Relaxed surfaces of Zr8C4N3 (C2/m)

Miller indices refer to the conventional cell with roughly a = 9.3 Å, b = 9.4 Å, c = 6.6 Å, beta = 134.9°. A slab's termination, or an adsorbate's site, needn't be the most stable one. Unless it was free, the lattice is the bulk crystal's, which may come from another functional.

A (20-1) slab (8 C, 6 N and 16 Zr atoms), relaxed in r2SCAN with the first 15 atoms held:
30
Lattice="6.5908 0 0 -0.0044 6.5908 0 0 0 22.0332" pbc="T T F"
N 3.303 0.008 6.249
C 6.586 0.004 6.239
N 6.581 3.288 6.249
Zr 1.599 1.6 6.358
Zr 4.998 1.592 6.392
Zr 1.59 4.998 6.357
Zr 4.988 4.991 6.358
Zr 6.589 0.001 8.527
C 1.649 1.645 8.578
N 4.944 1.645 8.578
Zr 0.012 3.305 8.578
Zr 3.299 3.289 8.629
C 1.647 4.941 8.578
C 4.942 4.941 8.578
Zr 3.281 6.576 8.578
Zr 1.685 1.674 10.88
Zr 4.91 1.679 10.874
C 3.298 3.29 10.94
Zr 1.688 4.9 10.872
Zr 4.913 4.905 10.88
N 0.005 3.29 10.966
N 3.296 6.584 10.966
Zr 0.007 3.285 13.106
Zr 3.301 6.582 13.106
C 1.643 1.621 13.248
C 4.971 1.619 13.206
Zr 3.305 3.283 13.191
C 4.966 4.946 13.248
N 1.636 4.952 13.191
Zr 0.003 6.583 13.361

A (20-1) slab (8 C, 6 N and 16 Zr atoms), relaxed in r2SCAN with the first 15 atoms held:
30
Lattice="6.5908 0 0 -0.0044 6.5908 0 0 0 22.0332" pbc="T T F"
Zr 0.003 6.583 6.178
C 1.642 1.624 6.279
C 4.967 1.622 6.319
Zr 3.303 3.286 6.345
C 4.963 4.948 6.279
N 1.634 4.953 6.338
Zr 0.005 3.286 6.441
Zr 3.3 6.584 6.441
Zr 1.692 1.684 8.628
Zr 4.901 1.689 8.627
N 0.002 3.291 8.628
C 3.298 3.291 8.628
Zr 1.695 4.893 8.629
Zr 4.904 4.898 8.628
N 3.296 6.586 8.628
Zr 0.013 3.308 10.918
Zr 3.291 3.298 10.903
Zr 0 6.587 10.94
Zr 3.278 6.576 10.918
C 1.648 1.647 10.987
N 4.943 1.647 10.998
C 1.647 4.941 10.972
C 4.941 4.941 10.987
Zr 5.001 1.588 13.136
Zr 1.595 1.597 13.171
Zr 1.586 5.001 13.168
Zr 4.991 4.995 13.171
N 3.303 0.007 13.275
C 6.587 0.004 13.264
N 6.581 3.288 13.275

A (20-1) slab with F added as an adsorbate (8 C, 1 F, 6 N and 16 Zr atoms), relaxed in r2SCAN with the first 15 atoms held:
31
Lattice="6.5908 0 0 -0.0044 6.5908 0 0 0 22.0332" pbc="T T F"
Zr 0.003 6.583 6.178
C 1.642 1.624 6.279
C 4.967 1.622 6.319
Zr 3.303 3.286 6.345
C 4.963 4.948 6.279
N 1.634 4.953 6.338
Zr 0.005 3.286 6.441
Zr 3.3 6.584 6.441
Zr 1.692 1.684 8.628
Zr 4.901 1.689 8.627
N 0.002 3.291 8.628
C 3.298 3.291 8.628
Zr 1.695 4.893 8.629
Zr 4.904 4.898 8.628
N 3.296 6.586 8.628
Zr 3.291 3.298 10.844
Zr 0.011 3.306 10.903
Zr -0.001 6.587 10.914
Zr 3.28 6.577 10.903
C 1.661 1.657 11.009
N 4.931 1.658 11.013
C 1.657 4.931 10.99
C 4.93 4.928 11.009
Zr 5.034 1.556 13.125
Zr 1.562 1.568 13.164
Zr 1.557 5.03 13.155
Zr 5.019 5.028 13.164
N 3.304 0.011 13.299
C 6.586 0.005 13.282
N 6.578 3.286 13.299
F 3.291 3.297 13.648

A (20-1) slab with F added as an adsorbate (8 C, 1 F, 6 N and 16 Zr atoms), relaxed in r2SCAN with the first 15 atoms held:
31
Lattice="6.5908 0 0 -0.0044 6.5908 0 0 0 22.0332" pbc="T T F"
N 3.303 0.008 6.249
C 6.586 0.004 6.239
N 6.581 3.288 6.249
Zr 1.599 1.6 6.358
Zr 4.998 1.592 6.392
Zr 1.59 4.998 6.357
Zr 4.988 4.991 6.358
Zr 6.589 0.001 8.527
C 1.649 1.645 8.578
N 4.944 1.645 8.578
Zr 0.012 3.305 8.578
Zr 3.299 3.289 8.629
C 1.647 4.941 8.578
C 4.942 4.941 8.578
Zr 3.281 6.576 8.578
Zr 1.685 1.679 10.888
Zr 4.908 1.682 10.884
C 3.298 3.291 10.942
Zr 1.686 4.901 10.881
Zr 4.908 4.905 10.888
N 0.003 3.291 10.974
N 3.296 6.586 10.974
Zr 0.002 3.287 13.109
Zr 3.299 6.586 13.109
C 1.648 1.634 13.205
C 4.958 1.632 13.186
Zr 3.304 3.284 13.204
N 1.642 4.945 13.157
C 4.954 4.942 13.205
Zr 0.005 6.581 13.641
F 0.095 6.493 15.564

A (010) slab (8 C, 6 N and 16 Zr atoms), relaxed in r2SCAN with the first 15 atoms held:
30
Lattice="6.5828 0 0 -0.0113 6.5919 0 0 0 22.0458" pbc="T T F"
Zr 0 0 6.247
C 1.622 1.642 6.245
C 4.949 4.95 6.245
N 4.96 1.638 6.344
N 1.612 4.954 6.344
Zr 3.291 0 6.426
Zr -0.006 3.296 6.445
Zr 3.286 3.296 6.378
C 3.291 0 8.637
Zr 1.675 1.688 8.637
Zr 4.887 1.693 8.637
N -0.006 3.296 8.637
C 3.286 3.296 8.637
Zr 1.684 4.899 8.637
Zr 4.896 4.904 8.637
Zr 0 0 10.946
Zr 3.291 0 10.927
Zr -0.006 3.296 10.94
Zr 3.286 3.296 10.906
C 1.643 1.647 10.995
N 4.933 1.65 10.987
N 1.639 4.942 10.987
C 4.929 4.945 10.995
C 0 0 13.249
Zr 1.599 1.6 13.194
Zr 4.991 1.591 13.154
Zr 1.58 5.001 13.154
Zr 4.972 4.992 13.194
N 3.291 0 13.308
C -0.006 3.296 13.318

A (010) slab (8 C, 6 N and 16 Zr atoms), relaxed in r2SCAN with the first 15 atoms held:
30
Lattice="6.5828 0 0 -0.0113 6.5919 0 0 0 22.0458" pbc="T T F"
N 3.291 0 6.227
C -0.006 3.296 6.215
C 0 0 6.259
Zr 1.605 1.604 6.344
Zr 4.966 4.988 6.344
Zr 4.985 1.593 6.38
Zr 1.586 4.999 6.38
Zr 0 0 8.522
Zr 3.291 0 8.597
C 1.643 1.648 8.579
N 4.934 1.648 8.579
Zr -0.006 3.296 8.562
Zr 3.286 3.296 8.637
N 1.637 4.944 8.579
C 4.929 4.944 8.579
Zr 1.667 1.676 10.883
Zr 4.886 1.688 10.87
C 3.286 3.296 10.936
Zr 1.685 4.904 10.87
Zr 4.904 4.916 10.883
C 3.291 0 10.956
N -0.006 3.296 10.979
Zr 3.291 0 13.129
Zr -0.006 3.296 13.114
N 4.961 1.637 13.196
Zr 3.286 3.296 13.168
N 1.611 4.955 13.196
Zr 0 0 13.307
C 1.622 1.641 13.297
C 4.95 4.951 13.297

A (010) slab with F added as an adsorbate (8 C, 1 F, 6 N and 16 Zr atoms), relaxed in r2SCAN with the first 15 atoms held:
31
Lattice="6.5828 0 0 -0.0113 6.5919 0 0 0 22.0458" pbc="T T F"
Zr 0 0 6.247
C 1.622 1.642 6.245
C 4.949 4.95 6.245
N 4.96 1.638 6.344
N 1.612 4.954 6.344
Zr 3.291 0 6.426
Zr -0.006 3.296 6.445
Zr 3.286 3.296 6.378
C 3.291 0 8.637
Zr 1.675 1.688 8.637
Zr 4.887 1.693 8.637
N -0.006 3.296 8.637
C 3.286 3.296 8.637
Zr 1.684 4.899 8.637
Zr 4.896 4.904 8.637
Zr 3.286 3.296 10.845
Zr 0 0 10.923
Zr 3.291 0 10.917
Zr -0.006 3.296 10.923
C 1.655 1.661 11.017
N 4.922 1.661 10.999
N 1.649 4.93 10.999
C 4.916 4.931 11.017
Zr 5.026 1.563 13.142
Zr 1.546 5.029 13.142
Zr 1.567 1.574 13.189
Zr 5.003 5.018 13.189
C 0 0 13.275
N 3.291 0.001 13.33
C -0.006 3.296 13.335
F 3.285 3.297 13.588

A (010) slab with F added as an adsorbate (8 C, 1 F, 6 N and 16 Zr atoms), relaxed in r2SCAN with the first 15 atoms held:
31
Lattice="6.5828 0 0 -0.0113 6.5919 0 0 0 22.0458" pbc="T T F"
N 3.291 0 6.227
C -0.006 3.296 6.215
C 0 0 6.259
Zr 1.605 1.604 6.344
Zr 4.966 4.988 6.344
Zr 4.985 1.593 6.38
Zr 1.586 4.999 6.38
Zr 0 0 8.522
Zr 3.291 0 8.597
C 1.643 1.648 8.579
N 4.934 1.648 8.579
Zr -0.006 3.296 8.562
Zr 3.286 3.296 8.637
N 1.637 4.944 8.579
C 4.929 4.944 8.579
Zr 1.675 1.681 10.889
Zr 4.888 1.682 10.877
C 3.286 3.296 10.949
Zr 1.684 4.91 10.877
Zr 4.896 4.911 10.889
C 3.291 0 10.962
N -0.006 3.296 10.99
Zr 3.291 0 13.122
Zr -0.005 3.296 13.109
N 4.955 1.643 13.176
C 1.631 1.65 13.235
Zr 3.286 3.296 13.184
N 1.617 4.949 13.175
C 4.94 4.942 13.236
Zr 0 0 13.622
F 0 0.002 15.549

A (001) slab (8 C, 6 N and 16 Zr atoms), relaxed in r2SCAN with the first 15 atoms held:
30
Lattice="6.5852 0 0 -0.0069 6.5852 0 0 0 22.0631" pbc="T T F"
C 6.573 3.298 6.208
C 3.291 6.576 6.208
Zr 1.605 1.606 6.335
C 6.572 6.579 6.286
Zr 4.979 1.602 6.375
Zr 1.596 4.981 6.375
Zr 4.971 4.976 6.373
Zr 0.003 0.003 8.521
Zr 3.283 0.015 8.586
C 1.647 1.649 8.586
N 4.939 1.649 8.586
Zr 0.011 3.283 8.586
N 1.643 4.941 8.586
N 4.936 4.941 8.586
Zr 3.291 3.294 8.651
Zr 1.682 1.684 10.895
Zr 4.903 1.692 10.881
C 3.295 3.298 10.935
Zr 1.687 4.905 10.881
Zr 4.91 4.915 10.878
C 3.299 0.004 10.968
C 0.001 3.299 10.968
Zr 3.305 0.004 13.135
Zr 0.001 3.305 13.135
N 4.961 1.638 13.238
Zr 3.303 3.306 13.155
N 1.633 4.963 13.238
Zr 0.001 0.001 13.25
N 1.637 1.639 13.277
C 4.955 4.96 13.302

A (001) slab with F added as an adsorbate (8 C, 1 F, 6 N and 16 Zr atoms), relaxed in r2SCAN with the first 15 atoms held:
31
Lattice="6.5852 0 0 -0.0069 6.5852 0 0 0 22.0631" pbc="T T F"
Zr -0.001 -0.001 6.311
N 1.634 1.636 6.282
N 4.959 1.636 6.318
N 1.631 4.961 6.318
C 4.952 4.957 6.255
Zr 3.302 0.002 6.438
Zr -0.001 3.302 6.438
Zr 3.3 3.304 6.407
C 3.297 0.005 8.646
Zr 1.685 1.687 8.641
Zr 4.901 1.691 8.646
C 0.001 3.297 8.646
C 3.294 3.297 8.646
Zr 1.686 4.903 8.646
Zr 4.902 4.907 8.651
Zr 3.281 3.285 10.842
Zr 0.01 0.01 10.927
Zr 3.284 0.014 10.941
Zr 0.011 3.284 10.941
C 1.66 1.661 11.018
N 4.926 1.668 11.025
N 1.664 4.927 11.026
N 4.919 4.924 11.046
Zr 1.573 1.574 13.207
Zr 5.021 1.564 13.172
Zr 1.559 5.022 13.172
Zr 5.013 5.018 13.177
C 6.575 6.582 13.268
F 3.293 3.296 13.449
C 6.576 3.3 13.351
C 3.294 6.579 13.351

A (001) slab with F added as an adsorbate (8 C, 1 F, 6 N and 16 Zr atoms), relaxed in r2SCAN with the first 15 atoms held:
31
Lattice="6.5852 0 0 -0.0069 6.5852 0 0 0 22.0631" pbc="T T F"
C 6.573 3.298 6.208
C 3.291 6.576 6.208
Zr 1.605 1.606 6.335
C 6.572 6.579 6.286
Zr 4.979 1.602 6.375
Zr 1.596 4.981 6.375
Zr 4.971 4.976 6.373
Zr 0.003 0.003 8.521
Zr 3.283 0.015 8.586
C 1.647 1.649 8.586
N 4.939 1.649 8.586
Zr 0.011 3.283 8.586
N 1.643 4.941 8.586
N 4.936 4.941 8.586
Zr 3.291 3.294 8.651
Zr 1.683 1.685 10.902
Zr 4.904 1.689 10.887
Zr 1.684 4.905 10.887
Zr 4.906 4.911 10.885
C 3.301 0.004 10.978
C 0.001 3.301 10.978
C 3.295 3.299 10.955
Zr 3.3 0.006 13.129
Zr 0.003 3.3 13.129
N 1.646 1.648 13.212
N 4.957 1.641 13.205
Zr 3.306 3.309 13.167
N 1.637 4.957 13.205
C 4.951 4.955 13.255
Zr 6.575 6.582 13.588
F 0.107 0.105 15.514
